Relaxed structures from a DFT study of the Lu vacancy on Al/Lu-terminated L12 Al3Lu(100)

They can include metastable forms and reference structures, such as a clean host or a free molecule. Learned potentials proposed many of the starting structures, and made any amorphous part.

A slab (Al56Lu23), relaxed in r2SCAN with the first 32 atoms held:
79
Lattice="8.3198 -8.3198 0 8.3198 8.3198 0 0 0 23" pbc="T T F"
Al 6.24 -6.24 6.5
Lu 4.16 -4.16 6.5
Lu 8.32 -4.16 6.5
Al 2.08 -2.08 6.5
Al 6.24 -2.08 6.5
Al 10.4 -2.08 6.5
Lu 0 0 6.5
Lu 4.16 0 6.5
Lu 8.32 0 6.5
Lu 12.48 0 6.5
Al 2.08 2.08 6.5
Al 6.24 2.08 6.5
Al 10.4 2.08 6.5
Lu 4.16 4.16 6.5
Lu 8.32 4.16 6.5
Al 6.24 6.24 6.5
Al 8.32 -6.24 8.58
Al 6.24 -4.16 8.58
Al 10.4 -4.16 8.58
Al 4.16 -2.08 8.58
Al 8.32 -2.08 8.58
Al 12.48 -2.08 8.58
Al 2.08 0 8.58
Al 6.24 0 8.58
Al 10.4 0 8.58
Al 14.56 0 8.58
Al 4.16 2.08 8.58
Al 8.32 2.08 8.58
Al 12.48 2.08 8.58
Al 6.24 4.16 8.58
Al 10.4 4.16 8.58
Al 8.32 6.24 8.58
Al 6.245 -6.245 10.707
Lu 4.16 -4.16 10.688
Lu 8.32 -4.162 10.683
Al 2.074 -2.074 10.707
Al 6.237 -2.083 10.7
Al 10.403 -2.083 10.701
Lu 0 0 10.669
Lu 4.158 0 10.683
Lu 8.32 0 10.69
Lu 12.482 0 10.683
Al 2.075 2.075 10.707
Al 6.237 2.083 10.701
Al 10.403 2.083 10.701
Lu 4.16 4.16 10.688
Lu 8.32 4.162 10.683
Al 6.245 6.245 10.707
Al 6.243 -4.183 12.817
Al 10.396 -4.183 12.817
Al 4.137 -2.077 12.817
Al 8.32 -2.086 12.799
Al 12.503 -2.077 12.817
Al 6.234 0 12.799
Al 10.406 0 12.799
Al 4.137 2.077 12.817
Al 8.32 2.087 12.799
Al 12.503 2.077 12.817
Al 6.243 4.183 12.817
Al 10.397 4.183 12.817
Al 8.32 -6.291 12.871
Al 2.029 0 12.871
Al 14.61 0 12.871
Al 8.32 6.291 12.871
Al 6.236 -2.084 14.698
Al 10.404 -2.084 14.698
Al 6.236 2.084 14.698
Al 10.404 2.084 14.698
Al 6.293 -6.293 14.75
Al 2.027 -2.026 14.75
Al 2.027 2.027 14.751
Al 6.293 6.293 14.75
Lu 8.32 0 14.946
Lu 4.16 -4.16 14.977
Lu 8.32 -4.139 14.977
Lu 4.181 0 14.977
Lu 12.459 0 14.977
Lu 8.32 4.139 14.977
Lu 4.16 4.16 14.977

A slab (Al56Lu23), relaxed in r2SCAN with the first 32 atoms held:
79
Lattice="8.3198 -8.3198 0 8.3198 8.3198 0 0 0 23" pbc="T T F"
Al 6.24 -6.24 6.5
Lu 4.16 -4.16 6.5
Lu 8.32 -4.16 6.5
Al 2.08 -2.08 6.5
Al 6.24 -2.08 6.5
Al 10.4 -2.08 6.5
Lu 0 0 6.5
Lu 4.16 0 6.5
Lu 8.32 0 6.5
Lu 12.48 0 6.5
Al 2.08 2.08 6.5
Al 6.24 2.08 6.5
Al 10.4 2.08 6.5
Lu 4.16 4.16 6.5
Lu 8.32 4.16 6.5
Al 6.24 6.24 6.5
Al 8.32 -6.24 8.58
Al 6.24 -4.16 8.58
Al 10.4 -4.16 8.58
Al 4.16 -2.08 8.58
Al 8.32 -2.08 8.58
Al 12.48 -2.08 8.58
Al 2.08 0 8.58
Al 6.24 0 8.58
Al 10.4 0 8.58
Al 14.56 0 8.58
Al 4.16 2.08 8.58
Al 8.32 2.08 8.58
Al 12.48 2.08 8.58
Al 6.24 4.16 8.58
Al 10.4 4.16 8.58
Al 8.32 6.24 8.58
Lu 4.165 0.001 10.646
Al 6.253 -6.236 10.724
Lu 4.168 -4.157 10.696
Lu 8.332 -4.169 10.7
Lu 12.467 -4.162 10.696
Al 2.083 -2.066 10.714
Al 6.236 -2.082 10.712
Al 10.399 -2.084 10.724
Lu 8.317 0.005 10.689
Lu 12.482 0.008 10.68
Lu 16.629 -0.001 10.652
Al 2.081 2.068 10.701
Al 6.222 2.08 10.722
Al 10.403 2.091 10.719
Lu 8.318 4.154 10.687
Al 6.237 6.232 10.705
Al 6.258 -4.155 12.839
Al 8.289 -2.071 12.816
Al 12.501 -2.068 12.796
Al 2.091 -0.015 12.789
Al 10.402 0.031 12.791
Al 14.561 0.027 12.792
Al 8.285 2.087 12.819
Al 12.507 2.095 12.808
Al 6.228 4.143 12.823
Al 10.408 4.216 12.825
Al 8.338 6.214 12.781
Al 8.414 -6.278 12.921
Al 10.404 -4.274 12.907
Al 4.157 -2.013 12.858
Al 6.175 0.015 12.856
Al 4.107 2.04 12.879
Al 10.406 -2.047 14.666
Al 14.586 -2.042 14.716
Al 10.4 2.111 14.679
Al 8.225 8.114 14.742
Al 6.376 -6.295 14.791
Al 6.149 -1.973 14.752
Al 2.126 -1.882 14.807
Al 6.088 2.005 14.806
Lu 4.176 -4.171 14.981
Lu 12.508 -4.064 14.995
Lu 8.3 -4.045 15.037
Lu 8.339 0.026 14.963
Lu 12.471 0.031 14.955
Lu 8.316 4.158 14.977
Lu 2.203 1.596 15.261

A slab (Al56Lu23), relaxed in r2SCAN with the first 32 atoms held:
79
Lattice="8.3198 -8.3198 0 8.3198 8.3198 0 0 0 23" pbc="T T F"
Al 6.24 -6.24 6.5
Lu 4.16 -4.16 6.5
Lu 8.32 -4.16 6.5
Al 2.08 -2.08 6.5
Al 6.24 -2.08 6.5
Al 10.4 -2.08 6.5
Lu 0 0 6.5
Lu 4.16 0 6.5
Lu 8.32 0 6.5
Lu 12.48 0 6.5
Al 2.08 2.08 6.5
Al 6.24 2.08 6.5
Al 10.4 2.08 6.5
Lu 4.16 4.16 6.5
Lu 8.32 4.16 6.5
Al 6.24 6.24 6.5
Al 8.32 -6.24 8.58
Al 6.24 -4.16 8.58
Al 10.4 -4.16 8.58
Al 4.16 -2.08 8.58
Al 8.32 -2.08 8.58
Al 12.48 -2.08 8.58
Al 2.08 0 8.58
Al 6.24 0 8.58
Al 10.4 0 8.58
Al 14.56 0 8.58
Al 4.16 2.08 8.58
Al 8.32 2.08 8.58
Al 12.48 2.08 8.58
Al 6.24 4.16 8.58
Al 10.4 4.16 8.58
Al 8.32 6.24 8.58
Al 6.263 -6.233 10.705
Lu 8.337 -4.154 10.688
Lu 12.463 -4.154 10.688
Al 6.234 -2.089 10.712
Al 10.4 -2.072 10.717
Lu 0.011 -0.006 10.681
Lu 4.149 -0.006 10.681
Lu 8.313 0.008 10.68
Lu 12.487 0.008 10.679
Al 2.08 2.073 10.73
Al 6.217 2.087 10.705
Al 10.4 2.092 10.721
Lu 8.318 4.152 10.686
Lu 12.482 4.151 10.686
Al 6.246 6.231 10.712
Al 10.4 6.235 10.716
Al 6.278 -4.175 12.795
Al 4.159 -2.143 12.788
Al 8.299 -2.054 12.793
Al 12.501 -2.053 12.793
Al 6.245 0.026 12.778
Al 10.4 0.035 12.787
Al 14.555 0.026 12.778
Al 8.287 2.075 12.788
Al 12.513 2.075 12.788
Al 6.202 4.145 12.795
Al 8.322 6.177 12.788
Al 8.413 -6.2 12.87
Al 10.4 -4.225 12.916
Al 2.08 0.001 12.865
Al 4.068 2.12 12.869
Al 10.4 4.216 12.869
Al 4.189 -0.147 14.607
Al 8.292 8.175 14.607
Al 6.148 -2 14.734
Al 10.4 -2.015 14.675
Al 10.4 2.129 14.695
Al 6.332 6.321 14.735
Al 6.469 -6.326 14.823
Al 6.01 1.994 14.824
Lu 4.283 -4.27 14.951
Lu 8.254 -3.981 15.015
Lu 12.547 -3.98 15.016
Lu 8.325 0.048 14.951
Lu 12.475 0.048 14.951
Lu 8.197 4.05 14.951
Lu 2.082 1.813 15.285

A slab (Al56Lu23), relaxed in r2SCAN with the first 32 atoms held:
79
Lattice="8.3198 -8.3198 0 8.3198 8.3198 0 0 0 23" pbc="T T F"
Al 6.24 -6.24 6.5
Lu 4.16 -4.16 6.5
Lu 8.32 -4.16 6.5
Al 2.08 -2.08 6.5
Al 6.24 -2.08 6.5
Al 10.4 -2.08 6.5
Lu 0 0 6.5
Lu 4.16 0 6.5
Lu 8.32 0 6.5
Lu 12.48 0 6.5
Al 2.08 2.08 6.5
Al 6.24 2.08 6.5
Al 10.4 2.08 6.5
Lu 4.16 4.16 6.5
Lu 8.32 4.16 6.5
Al 6.24 6.24 6.5
Al 8.32 -6.24 8.58
Al 6.24 -4.16 8.58
Al 10.4 -4.16 8.58
Al 4.16 -2.08 8.58
Al 8.32 -2.08 8.58
Al 12.48 -2.08 8.58
Al 2.08 0 8.58
Al 6.24 0 8.58
Al 10.4 0 8.58
Al 14.56 0 8.58
Al 4.16 2.08 8.58
Al 8.32 2.08 8.58
Al 12.48 2.08 8.58
Al 6.24 4.16 8.58
Al 10.4 4.16 8.58
Al 8.32 6.24 8.58
Al 6.244 -6.24 10.711
Lu 8.322 -4.165 10.686
Al 2.08 -2.075 10.711
Al 6.235 -2.085 10.704
Al 10.402 -2.089 10.713
Lu 0.005 0.005 10.682
Lu 4.155 0.002 10.686
Lu 8.32 0 10.693
Lu 12.479 -0.002 10.677
Al 2.081 2.081 10.684
Al 6.231 2.082 10.713
Al 10.403 2.083 10.708
Lu 4.158 4.158 10.705
Lu 8.318 4.16 10.677
Lu 12.478 4.158 10.693
Al 6.243 6.243 10.692
Al 8.323 -6.229 12.828
Al 6.234 -4.175 12.808
Al 4.145 -2.085 12.807
Al 8.318 -2.084 12.799
Al 12.51 -2.059 12.803
Al 2.091 0.004 12.828
Al 6.236 -0.002 12.799
Al 10.405 0.004 12.798
Al 14.543 0.009 12.802
Al 8.324 2.085 12.798
Al 12.491 2.077 12.81
Al 6.261 4.191 12.803
Al 10.396 4.172 12.81
Al 8.329 6.223 12.802
Al 10.402 -4.204 12.853
Al 4.115 2.082 12.852
Al 6.237 -2.083 14.717
Al 10.399 -2.111 14.71
Al 0.026 0.026 14.681
Al 6.208 2.079 14.71
Al 10.405 2.085 14.7
Al 6.315 -6.309 14.758
Al 2.011 -2.005 14.758
Al 6.346 6.346 14.767
Lu 8.3 -4.141 14.949
Lu 4.179 -0.021 14.949
Lu 8.319 -0.001 14.943
Lu 4.161 -4.159 14.972
Lu 12.448 -0.006 14.972
Lu 8.314 4.129 14.972
Lu 4.238 4.238 14.953
